Relaxed structures from a DFT study of Ni(dmap) adsorbed on Al/Ni-terminated NiAl(110)

They can include metastable forms and reference structures, such as a clean host or a free molecule. Learned potentials proposed many of the starting structures, and made any amorphous part.

A slab (Al32C5H12NNi33O), relaxed in rev-vdW-DF2 with the first 32 atoms held:
84
Lattice="9.9787 0 0 -3.3262 9.408 0 0 0 25" pbc="T T F"
Ni 0 0 6
Al 2.495 0 6
Ni 4.989 0 6
Al 7.484 0 6
Al -0.832 2.352 6
Ni 1.663 2.352 6
Al 4.158 2.352 6
Ni 6.652 2.352 6
Ni -1.663 4.704 6
Al 0.832 4.704 6
Ni 3.326 4.704 6
Al 5.821 4.704 6
Al -2.495 7.056 6
Ni 0 7.056 6
Al 2.495 7.056 6
Ni 4.989 7.056 6
Al 0.832 1.176 8.037
Ni 3.326 1.176 8.037
Al 5.821 1.176 8.037
Ni 8.316 1.176 8.037
Ni 0 3.528 8.037
Al 2.495 3.528 8.037
Ni 4.989 3.528 8.037
Al 7.484 3.528 8.037
Al -0.832 5.88 8.037
Ni 1.663 5.88 8.037
Al 4.158 5.88 8.037
Ni 6.653 5.88 8.037
Ni -1.663 8.232 8.037
Al 0.832 8.232 8.037
Ni 3.326 8.232 8.037
Al 5.821 8.232 8.037
Ni 9.966 0.007 10.021
Ni 1.666 2.358 10.049
Al 9.144 2.358 10.043
Ni -1.649 4.712 10.014
Al 5.834 4.722 10.024
Ni 0.001 7.044 10.017
Al -2.498 7.061 10.042
Al 2.492 7.055 10.04
Ni 4.988 7.072 10.013
Al -0.847 9.387 10.014
Ni 4.997 0.019 10.082
Al 7.476 0.007 10.057
Ni 6.629 2.334 10.079
Al 4.154 2.351 10.142
Al 0.84 4.697 10.056
Ni 3.319 4.689 10.051
Ni 3.227 1.008 11.977
Ni 8.315 1.193 11.965
Ni -0.002 3.523 11.972
Ni 5.102 3.678 11.983
Ni 1.668 5.88 11.969
Ni 6.667 5.918 11.972
Ni -1.682 8.216 11.97
Ni 3.312 8.23 11.958
Al 7.52 3.558 12.135
Al 4.159 5.92 12.125
Al 0.804 1.168 12.165
Al 2.484 3.532 12.238
Al -0.826 5.877 12.158
Al 0.822 8.185 12.156
Al 5.806 8.247 12.16
Al 5.83 1.174 12.405
Ni 3.982 2.445 13.679
O 5.53 1.229 14.213
H 6.713 2.753 14.994
H 5.474 4.646 15.15
H 3.777 5.177 15.137
H 7.932 0.612 15.243
C 6.168 1.844 15.328
N 4.05 3.133 15.593
H 2.022 3.699 15.73
C 4.506 4.538 15.654
C 7.156 0.884 15.973
H 2.353 1.992 16.134
C 2.723 3.021 16.234
C 5.036 2.24 16.273
H 3.316 9.372 16.29
H 4.508 1.317 16.559
H 4.596 4.865 16.709
H 7.643 1.345 16.847
H 5.416 2.728 17.19
H 2.783 3.287 17.308

A slab (Al32C5H12NNi33O), relaxed in rev-vdW-DF2 with the first 32 atoms held:
84
Lattice="9.9787 0 0 -3.3262 9.408 0 0 0 25" pbc="T T F"
Ni 0 0 6
Al 2.495 0 6
Ni 4.989 0 6
Al 7.484 0 6
Al -0.832 2.352 6
Ni 1.663 2.352 6
Al 4.158 2.352 6
Ni 6.652 2.352 6
Ni -1.663 4.704 6
Al 0.832 4.704 6
Ni 3.326 4.704 6
Al 5.821 4.704 6
Al -2.495 7.056 6
Ni 0 7.056 6
Al 2.495 7.056 6
Ni 4.989 7.056 6
Al 0.832 1.176 8.037
Ni 3.326 1.176 8.037
Al 5.821 1.176 8.037
Ni 8.316 1.176 8.037
Ni 0 3.528 8.037
Al 2.495 3.528 8.037
Ni 4.989 3.528 8.037
Al 7.484 3.528 8.037
Al -0.832 5.88 8.037
Ni 1.663 5.88 8.037
Al 4.158 5.88 8.037
Ni 6.653 5.88 8.037
Ni -1.663 8.232 8.037
Al 0.832 8.232 8.037
Ni 3.326 8.232 8.037
Al 5.821 8.232 8.037
Al 2.511 0.021 10.014
Al 4.161 2.347 10.042
Ni 6.654 2.336 10.013
Al -0.828 2.353 10.04
Ni 1.662 2.364 10.017
Ni 3.312 4.696 10.014
Al 5.808 4.686 10.024
Ni -0.003 7.05 10.049
Al 2.498 7.05 10.043
Ni 1.677 9.401 10.021
Ni -1.656 4.719 10.051
Al 0.823 4.711 10.056
Al -2.491 7.057 10.143
Ni 5.013 7.074 10.079
Al 4.165 9.401 10.057
Ni 6.645 9.389 10.082
Ni 3.345 1.192 11.97
Ni 8.33 1.179 11.958
Ni -0.004 3.528 11.969
Ni 4.975 3.49 11.972
Ni 6.54 5.731 11.984
Ni 1.665 5.885 11.972
Ni 3.327 8.215 11.965
Ni -1.563 8.4 11.976
Al 7.483 3.488 12.126
Al 4.122 5.851 12.135
Al 0.841 1.223 12.156
Al 5.836 1.161 12.16
Al 2.489 3.531 12.158
Al -0.82 5.876 12.238
Al 0.86 8.24 12.165
Al 5.813 8.235 12.404
Ni -2.317 6.966 13.679
O 6.115 8.184 14.211
H 4.932 6.663 14.999
H 7.873 4.241 15.143
H 6.175 4.769 15.157
H 3.716 8.806 15.243
C 5.478 7.573 15.329
N 7.598 6.286 15.595
C 7.145 4.879 15.66
H -0.352 5.725 15.731
C 4.493 8.536 15.973
H -0.686 7.431 16.131
C -1.054 6.402 16.234
H 8.335 0.049 16.285
C 6.612 7.179 16.274
H -2.839 8.103 16.558
H 7.057 4.555 16.716
H 4.008 8.079 16.849
H 6.233 6.692 17.192
H -1.112 6.138 17.308

A slab (Al32C5H12NNi33O), relaxed in rev-vdW-DF2 with the first 32 atoms held:
84
Lattice="9.9787 0 0 -3.3262 9.408 0 0 0 25" pbc="T T F"
Ni 0 0 6
Al 2.495 0 6
Ni 4.989 0 6
Al 7.484 0 6
Al -0.832 2.352 6
Ni 1.663 2.352 6
Al 4.158 2.352 6
Ni 6.652 2.352 6
Ni -1.663 4.704 6
Al 0.832 4.704 6
Ni 3.326 4.704 6
Al 5.821 4.704 6
Al -2.495 7.056 6
Ni 0 7.056 6
Al 2.495 7.056 6
Ni 4.989 7.056 6
Al 0.832 1.176 8.037
Ni 3.326 1.176 8.037
Al 5.821 1.176 8.037
Ni 8.316 1.176 8.037
Ni 0 3.528 8.037
Al 2.495 3.528 8.037
Ni 4.989 3.528 8.037
Al 7.484 3.528 8.037
Al -0.832 5.88 8.037
Ni 1.663 5.88 8.037
Al 4.158 5.88 8.037
Ni 6.653 5.88 8.037
Ni -1.663 8.232 8.037
Al 0.832 8.232 8.037
Ni 3.326 8.232 8.037
Al 5.821 8.232 8.037
Ni 4.984 0.025 10.032
Al 7.486 0.001 10.048
Ni 6.634 2.349 10.035
Al 9.129 2.324 10.019
Ni 1.659 2.357 10.028
Al 4.152 2.366 10.036
Ni 3.325 4.7 10.046
Al 2.518 7.087 10.009
Ni 5.012 7.056 10.016
Ni -3.317 9.383 10.049
Al 0.828 4.698 10.114
Al 5.821 4.699 10.052
Ni 8.319 4.692 10.057
Al -2.474 7.042 10.059
Ni 0.012 7.045 10.125
Al -0.828 9.398 10.067
Ni 1.831 5.999 11.934
Ni 3.338 1.221 11.954
Ni 8.284 1.167 11.985
Ni -0.133 3.373 12.005
Ni 4.965 3.524 11.984
Ni 6.67 5.859 11.976
Ni -1.762 8.275 11.992
Ni 3.337 8.261 11.987
Al 0.819 1.175 12.139
Al 5.804 1.178 12.19
Al 2.465 3.534 12.166
Al 7.432 3.521 12.19
Al -0.787 5.853 12.223
Al 4.216 5.894 12.159
Al 5.789 8.224 12.171
Al 0.854 8.264 12.195
O -0.4 7.419 13.455
Ni 0.869 4.686 13.617
C -0.538 7.447 14.898
H -1.676 9.279 14.866
H 3.391 0.115 15.14
H -1.421 6.824 15.132
H 1.597 7.373 15.105
H 3.035 5.636 15.409
C -0.791 8.869 15.374
N 0.931 5.416 15.468
C 0.721 6.886 15.563
H 2.466 4.03 15.939
H -1.087 4.863 15.851
C 2.28 5.11 16.006
H 0.121 3.607 16.198
C -0.085 4.684 16.259
H -0.966 8.882 16.461
H 0.7 7.159 16.64
H 2.353 5.429 17.065
H -0.053 5.004 17.319

A slab (Al32C5H12NNi33O, net moment 0.3 μB), relaxed in rev-vdW-DF2 with the first 32 atoms held:
84
Lattice="9.9787 0 0 -3.3262 9.408 0 0 0 25" pbc="T T F"
Ni 0 0 6
Al 2.495 0 6
Ni 4.989 0 6
Al 7.484 0 6
Al -0.832 2.352 6
Ni 1.663 2.352 6
Al 4.158 2.352 6
Ni 6.652 2.352 6
Ni -1.663 4.704 6
Al 0.832 4.704 6
Ni 3.326 4.704 6
Al 5.821 4.704 6
Al -2.495 7.056 6
Ni 0 7.056 6
Al 2.495 7.056 6
Ni 4.989 7.056 6
Al 0.832 1.176 8.037
Ni 3.326 1.176 8.037
Al 5.821 1.176 8.037
Ni 8.316 1.176 8.037
Ni 0 3.528 8.037
Al 2.495 3.528 8.037
Ni 4.989 3.528 8.037
Al 7.484 3.528 8.037
Al -0.832 5.88 8.037
Ni 1.663 5.88 8.037
Al 4.158 5.88 8.037
Ni 6.653 5.88 8.037
Ni -1.663 8.232 8.037
Al 0.832 8.232 8.037
Ni 3.326 8.232 8.037
Al 5.821 8.232 8.037
Al 4.135 2.332 10.03
Al 9.145 2.345 10.049
Ni 1.646 2.352 10.021
Ni -1.654 4.709 10.028
Al 0.841 4.721 10.046
Ni 3.329 4.724 10.02
Al 5.839 4.729 10.029
Ni 0.004 7.07 10.035
Ni 4.986 7.055 10.044
Al -0.841 9.403 10.045
Ni 6.65 9.395 10.029
Ni 4.992 0.015 10.063
Ni 6.628 2.333 10.074
Al 7.474 7.045 10.092
Al 2.495 7.071 10.069
Al 4.147 9.404 10.052
Ni 8.306 1.137 11.949
Ni 4.889 3.6 11.855
Ni 3.301 1.162 11.954
Ni 0.038 3.549 11.955
Ni 1.661 5.904 11.993
Ni -1.657 8.252 11.992
Ni 3.319 8.275 12.007
Al 2.484 3.536 12.144
Al 7.567 3.52 12.084
Ni 6.601 5.823 12.075
Al -0.835 5.9 12.136
Al 0.816 1.183 12.156
Al 4.14 5.902 12.228
Al 5.824 8.219 12.17
Al 0.832 8.254 12.173
Al 5.802 1.272 12.492
Ni 6.067 3.852 13.796
O 5.804 1.892 14.242
H 7.743 1.532 14.908
H -1.131 3.489 15.081
H -1.445 5.238 15.131
H 3.116 8.851 15.177
C 6.708 1.58 15.31
C 8.335 4.284 15.637
N 6.877 4.04 15.658
C 6.352 0.238 15.932
H 6.45 6.091 15.884
H 5.316 0.249 16.303
C 6.58 2.73 16.304
H 5.124 4.993 16.361
C 6.212 5.142 16.382
H 5.535 2.756 16.65
H -1.247 4.327 16.672
H 7.031 0.002 16.766
H 7.238 2.582 17.182
H 6.553 5.185 17.436

A slab (Al32C5H12NNi33O), relaxed in rev-vdW-DF2 with the first 32 atoms held:
84
Lattice="9.9787 0 0 -3.3262 9.408 0 0 0 25" pbc="T T F"
Ni 0 0 6
Al 2.495 0 6
Ni 4.989 0 6
Al 7.484 0 6
Al -0.832 2.352 6
Ni 1.663 2.352 6
Al 4.158 2.352 6
Ni 6.652 2.352 6
Ni -1.663 4.704 6
Al 0.832 4.704 6
Ni 3.326 4.704 6
Al 5.821 4.704 6
Al -2.495 7.056 6
Ni 0 7.056 6
Al 2.495 7.056 6
Ni 4.989 7.056 6
Al 0.832 1.176 8.037
Ni 3.326 1.176 8.037
Al 5.821 1.176 8.037
Ni 8.316 1.176 8.037
Ni 0 3.528 8.037
Al 2.495 3.528 8.037
Ni 4.989 3.528 8.037
Al 7.484 3.528 8.037
Al -0.832 5.88 8.037
Ni 1.663 5.88 8.037
Al 4.158 5.88 8.037
Ni 6.653 5.88 8.037
Ni -1.663 8.232 8.037
Al 0.832 8.232 8.037
Ni 3.326 8.232 8.037
Al 5.821 8.232 8.037
Al 7.468 0 10.036
Ni 6.643 2.35 10.031
Ni -1.64 4.707 10.041
Al 5.841 4.729 10.021
Ni 0.01 7.039 10.018
Al -2.494 7.056 10.048
Ni 4.988 7.076 10.033
Al -0.851 9.378 10.011
Ni 1.668 9.407 10.043
Ni 6.628 9.407 10.033
Ni 1.675 2.344 10.128
Al -0.822 2.354 10.069
Al 4.162 2.356 10.111
Al 0.85 4.691 10.057
Ni 3.339 4.701 10.058
Al 2.5 7.055 10.053
Ni 3.282 0.984 11.939
Ni 8.27 1.15 11.954
Ni -0.062 3.612 11.988
Ni 5.089 3.702 11.999
Ni 1.688 5.865 11.979
Ni 6.653 5.912 11.985
Ni -1.68 8.216 11.985
Ni 3.321 8.251 11.985
Al 7.484 3.542 12.131
Al 0.808 1.14 12.192
Al 5.803 1.196 12.176
Al 2.517 3.491 12.227
Al -0.834 5.912 12.165
Al 4.149 5.931 12.18
Al 0.84 8.174 12.171
Al 5.815 8.248 12.189
O 1.175 2.515 13.494
Ni 4.163 2.34 13.618
C 1.056 2.405 14.936
H 8.879 2.458 14.871
H 1.089 1.326 15.175
H -0.346 4.046 15.162
H 2.259 4.16 15.233
C -0.281 2.972 15.395
N 3.556 2.525 15.5
H 2.963 0.487 15.619
C 2.203 3.133 15.633
H 4.517 4.407 15.646
H 4.64 0.817 16.098
C 3.611 1.195 16.149
H 5.543 3.007 16.057
C 4.535 3.431 16.149
H -0.408 2.828 16.48
H 1.962 3.203 16.715
H 3.299 1.269 17.21
H 4.288 3.56 17.221
